Relaxed point defects in Ni2GeSi (P21/m)

Each is one defect in a periodic cell, named by the atoms that it adds and removes. Nearby atoms may have rearranged, and its site needn't be the most stable one. Unless it was free, the lattice is the bulk crystal's, which may come from another functional.

One interstitial Cl atom (ClGe16Ni32Si16), relaxed in r2SCAN with the lattice free:
65
Lattice="-5.2647 -6.808 -5.8114 5.3037 -6.837 5.8079 -5.27 -6.8044 5.7944" pbc="T T T"
Ge -3.623 -7.614 -3.418
Ge -6.887 -9.332 -2.386
Ni -5.28 -11.027 -1.739
Ni -5.267 -7.625 -1.736
Ni -7.954 -11.069 -1.109
Ni -2.647 -11.094 -1.102
Ni -2.678 -7.637 -1.089
Ni -2.607 -4.223 -1.099
Si -9.573 -12.733 -0.492
Si -4.288 -9.327 -0.514
Si -4.284 -5.943 -0.476
Si -4.235 -12.453 -0.279
Si -0.926 -11.139 0.334
Si -6.236 -11.063 0.401
Si -0.955 -7.661 0.384
Si -0.909 -4.188 0.379
Si -6.591 -14.369 0.844
Ni -2.579 -9.343 0.96
Ni -2.558 -5.958 0.98
Ni -2.49 -12.779 1.066
Ni -7.911 -12.596 1.052
Ni -0.01 -9.474 1.521
Ni -5.234 -9.366 1.643
Ni -0.033 -5.875 1.551
Ni -5.267 -12.742 1.72
Ni 0.061 -12.727 1.722
Ge 1.495 -7.708 1.691
Ni 0.054 -2.56 1.736
Ge -3.623 -7.64 2.347
Ge -3.585 -14.472 2.36
Ge -3.576 -11.044 2.379
Ge 1.652 -11.007 2.432
Ge 1.615 -4.334 2.431
Ge -1.666 -9.372 3.164
Ge -6.892 -9.308 3.291
Ge -1.643 -5.922 3.3
Ge -6.892 -16.176 3.42
Ge -1.609 -12.77 3.4
Ge -6.877 -12.738 3.417
Ni -5.252 -17.945 3.974
Ni -5.233 -14.465 4.011
Ni -5.255 -10.979 4.003
Ni 0.047 -11.119 4.064
Ni -5.236 -7.653 4.079
Cl 0.783 -7.472 4.286
Ni -2.678 -11.054 4.714
Ni -2.73 -7.571 4.684
Ni -2.67 -14.478 4.769
Ni 2.873 -7.777 4.863
Si -4.267 -16.236 5.202
Si -4.279 -12.71 5.226
Si -4.277 -9.338 5.342
Ni -0.917 -9.179 5.264
Si 1.187 -9.704 5.56
Si -0.915 -14.488 6.227
Si -0.981 -11.167 6.286
Si 4.463 -7.666 6.344
Ni -2.516 -16.291 6.76
Ni -2.57 -12.716 6.805
Ni -2.658 -9.447 6.941
Ni 2.839 -9.369 6.941
Ni 0.043 -12.797 7.502
Ni 0.022 -9.406 7.57
Ge 1.72 -11.114 8.191
Ge -1.624 -12.852 9.171
